Relaxed structures: Pm-3m LaCd(110) on C2/m NbAs2(001)

3 cells of LaCd(110) on 4 of NbAs2(001), with [1-11] along [010]; the film is strained by +0.7% and −2.1% in the plane and +1.0% along its normal. The learned potential PET-MAD placed the film on the substrate, for up to three pairs of terminations. DFT then relaxed up to 6 Å on each side of the interface, with the rest of the substrate held and the rest of the film rigid, and the same atoms of each slab alone.

The interface (32 As, 15 Cd, 15 La and 16 Nb atoms), relaxed in r2SCAN+rVV10:
78
Lattice="-6.809 0 0 0 -9.3619 0 0 0 40.32" pbc="T T F"
As -3.404 -6.224 7.433
As 0.001 -6.224 7.433
As -5.106 -1.543 7.433
As -1.702 -1.543 7.433
Nb -5.106 -7.722 8.824
Nb -1.701 -7.722 8.824
Nb -6.808 -3.041 8.824
Nb -3.403 -3.041 8.824
As -5.103 -5.067 9.378
As -1.699 -5.067 9.378
As -6.806 -0.386 9.378
As -3.401 -0.386 9.378
As -3.404 -7.231 10.922
As 0 -7.231 10.922
As -5.107 -2.551 10.922
As -1.702 -2.551 10.922
Nb -5.106 -9.242 11.515
Nb -1.701 -9.242 11.515
Nb -6.808 -4.561 11.515
Nb -3.403 -4.561 11.515
As -5.107 -5.399 13.379
As -1.702 -5.399 13.379
As -3.405 -0.718 13.379
As 0 -0.718 13.379
As -5.107 -7.811 13.767
As -1.702 -7.811 13.767
As -3.405 -3.13 13.767
As 0 -3.13 13.767
Nb -5.108 -3.965 15.645
Nb -1.702 -3.976 15.633
Nb -6.798 -8.656 15.655
Nb -3.425 -8.656 15.661
As -6.775 -5.992 16.214
As -3.428 -5.988 16.219
As -5.132 -1.288 16.246
As -1.706 -1.304 16.255
As -5.126 -8.064 17.745
As -1.704 -8.068 17.677
As -3.365 -3.392 17.693
As -0.029 -3.373 17.695
Nb -1.689 -5.446 18.175
Nb -5.109 -5.356 18.331
Nb -3.404 -0.753 18.268
Nb -0.054 -0.735 18.304
As -5.119 -1.719 20.111
As -3.304 -5.755 20.178
As -6.806 -5.788 20.318
As -1.878 -0.15 20.315
La -1.629 -3.244 20.378
La -4.922 -8.036 20.827
Cd -4.98 -4.109 21.742
Cd -1.758 -7.23 21.967
La -0.057 -1.05 22.367
Cd -3.43 -1.243 22.462
La -6.774 -5.65 24.18
Cd -3.378 -5.702 24.26
Cd -5.328 -8.601 24.509
Cd -1.692 -2.873 24.469
La -2.089 -8.835 24.804
La -4.973 -2.68 24.802
La -4.618 -7.288 27.422
Cd -1.213 -7.288 27.422
Cd -5.753 -4.168 27.422
La -2.348 -4.168 27.422
Cd -3.483 -1.047 27.422
La -0.079 -1.047 27.422
La -2.351 -8.859 30.116
La -0.082 -5.739 30.116
La -4.621 -2.618 30.116
Cd -5.748 -8.849 30.337
Cd -3.478 -5.729 30.337
Cd -1.208 -2.608 30.337
Cd -1.2 -7.299 32.812
Cd -5.739 -4.178 32.812
Cd -3.47 -1.058 32.812
La -4.607 -7.299 33.012
La -2.337 -4.178 33.012
La -0.067 -1.058 33.012

The strained slab of Pm-3m LaCd(110) alone (15 Cd and 15 La atoms), relaxed in r2SCAN+rVV10:
30
Lattice="-6.809 0 0 0 -9.3619 0 0 0 25.6" pbc="T T F"
La -4.692 -7.279 7.24
La -0.135 -1.038 7.241
La -2.416 -4.158 7.253
Cd -1.288 -7.285 7.413
Cd -5.821 -4.161 7.424
Cd -3.54 -1.032 7.413
Cd -5.825 -8.834 9.908
Cd -3.575 -5.722 9.906
Cd -1.271 -2.586 9.906
La -2.42 -8.833 10.089
La -0.166 -5.714 10.089
La -4.677 -2.591 10.088
La -4.692 -7.272 12.798
Cd -1.288 -7.272 12.798
Cd -5.827 -4.151 12.798
La -2.423 -4.151 12.798
Cd -3.558 -1.031 12.798
La -0.153 -1.031 12.798
La -2.426 -8.843 15.493
La -0.156 -5.722 15.493
La -4.696 -2.602 15.493
Cd -5.822 -8.833 15.714
Cd -3.553 -5.712 15.714
Cd -1.283 -2.592 15.714
Cd -1.275 -7.283 18.188
Cd -5.814 -4.162 18.188
Cd -3.544 -1.042 18.188
La -4.681 -7.283 18.388
La -2.412 -4.162 18.388
La -0.142 -1.042 18.388

The interface (32 As, 15 Cd, 15 La and 16 Nb atoms), relaxed in r2SCAN+rVV10:
78
Lattice="-6.809 0 0 0 -9.3619 0 0 0 38.4" pbc="T T F"
As -5.106 -8.638 6.616
As -1.701 -8.638 6.616
As -6.808 -3.957 6.616
As -3.403 -3.957 6.616
As -6.808 -6.936 7.073
As -3.403 -6.936 7.073
As -5.106 -2.255 7.073
As -1.701 -2.255 7.073
Nb -5.108 -7.724 9.097
Nb -1.703 -7.724 9.097
Nb -3.406 -3.043 9.097
Nb -0.001 -3.043 9.097
As -5.105 -5.052 9.61
As -1.7 -5.052 9.61
As -6.807 -0.371 9.61
As -3.402 -0.371 9.61
As -3.407 -7.227 11.168
As -0.003 -7.227 11.168
As -5.11 -2.546 11.168
As -1.705 -2.546 11.168
Nb -5.107 -9.247 11.726
Nb -1.702 -9.247 11.726
Nb -3.405 -4.566 11.726
Nb 0 -4.566 11.726
As -5.107 -5.399 13.598
As -1.702 -5.399 13.598
As -3.405 -0.718 13.598
As 0 -0.718 13.598
As -5.112 -7.845 13.995
As -1.704 -7.839 13.997
As -6.799 -3.144 13.973
As -3.409 -3.143 13.978
Nb -1.691 -4.003 15.839
Nb -6.808 -8.674 15.91
Nb -3.42 -8.685 15.893
Nb -5.111 -3.983 15.865
As -3.433 -6.012 16.348
As -6.765 -6.006 16.379
As -5.104 -1.325 16.45
As -1.716 -1.33 16.459
As -3.377 -3.489 17.977
As -0.004 -3.481 17.985
As -5.084 -8.153 18.053
As -1.733 -8.195 18.097
Nb -1.7 -5.527 18.278
Nb -5.089 -5.451 18.421
Nb -0.017 -0.806 18.438
Nb -3.406 -0.82 18.491
Cd -5.063 -2.918 20.356
La -1.681 -3.264 20.508
La -3.13 -6.774 20.59
Cd -6.739 -6.067 20.735
La -5.471 -9.123 20.88
Cd -1.854 -0.243 20.943
La -5.289 -4.661 23.32
Cd -0.165 -1.801 23.268
La -3.565 -1.687 23.388
Cd -1.894 -4.756 23.494
La -0.798 -7.863 23.614
Cd -4.159 -7.815 23.603
La -5.674 -9.267 26.245
Cd -2.269 -9.267 26.245
La -3.404 -6.146 26.245
Cd 0 -6.146 26.245
Cd -4.539 -3.025 26.245
La -1.134 -3.025 26.245
La -1.138 -7.717 28.94
La -5.677 -4.596 28.94
La -3.407 -1.476 28.94
Cd -4.534 -7.707 29.161
Cd -2.264 -4.586 29.161
Cd -6.804 -1.466 29.161
Cd -2.256 -9.277 31.635
Cd -6.795 -6.157 31.635
Cd -4.526 -3.036 31.635
La -5.663 -9.278 31.835
La -3.393 -6.157 31.835
La -1.123 -3.036 31.835

The interface (32 As, 15 Cd, 15 La and 16 Nb atoms), relaxed in r2SCAN+rVV10:
78
Lattice="-6.809 0 0 0 -9.3619 0 0 0 38.4" pbc="T T F"
As -5.117 -8.19 6.756
As -1.712 -8.19 6.756
As -3.414 -3.509 6.756
As -0.01 -3.509 6.756
Nb -3.405 -6.08 7.094
Nb 0 -6.08 7.094
Nb -5.107 -1.399 7.094
Nb -1.703 -1.399 7.094
As -5.107 -6.347 8.977
As -1.703 -6.347 8.977
As -3.405 -1.666 8.977
As -0.001 -1.666 8.977
Nb -3.405 -8.437 9.138
Nb -0.001 -8.437 9.138
Nb -5.108 -3.756 9.138
Nb -1.703 -3.756 9.138
As -5.108 -9.214 11.07
As -1.703 -9.214 11.07
As -3.406 -4.533 11.07
As -0.001 -4.533 11.07
As -3.405 -6.978 11.475
As 0 -6.978 11.475
As -5.107 -2.297 11.475
As -1.702 -2.297 11.475
Nb -5.107 -7.811 13.347
Nb -1.702 -7.811 13.347
Nb -3.405 -3.13 13.347
Nb 0 -3.13 13.347
As -5.117 -5.132 13.949
As -1.7 -5.136 13.933
As -6.803 -0.452 13.978
As -3.403 -0.447 13.976
As -6.803 -7.22 15.401
As -3.401 -7.228 15.396
As -5.119 -2.527 15.415
As -1.703 -2.538 15.356
Nb -3.404 -4.553 15.998
Nb -0.033 -4.56 16.019
Nb -5.108 -9.205 16.06
Nb -1.677 -9.246 16.067
As -1.798 -5.546 17.74
As -5.07 -5.285 17.897
As -6.754 -0.722 17.927
As -3.417 -0.69 17.942
As -3.051 -3.1 18.203
As -0.463 -3.13 18.224
As -1.572 -7.887 18.317
As -5.125 -7.7 18.362
La -0.191 -5.685 20.107
La -5.13 -2.275 20.151
La -3.272 -8.529 20.636
Cd -3.605 -5.228 20.631
Cd -6.735 -8.911 20.69
Cd -1.74 -2.45 20.873
Cd -6.256 -3.938 23.106
Cd -1.561 -7.035 23.159
La -5.072 -7.13 23.345
Cd -4.176 -1.057 23.314
La -0.711 -0.856 23.441
La -2.864 -4.084 23.464
Cd -6.33 -8.677 26.149
La -2.925 -8.677 26.149
Cd -4.06 -5.556 26.149
La -0.655 -5.556 26.149
La -5.195 -2.436 26.149
Cd -1.79 -2.436 26.149
La -5.198 -7.128 28.843
La -2.928 -4.007 28.843
La -0.659 -0.886 28.843
Cd -1.786 -7.117 29.065
Cd -6.325 -3.997 29.065
Cd -4.055 -0.876 29.065
Cd -6.316 -8.688 31.539
Cd -4.047 -5.567 31.539
Cd -1.777 -2.447 31.539
La -2.914 -8.688 31.739
La -0.644 -5.567 31.739
La -5.184 -2.447 31.739
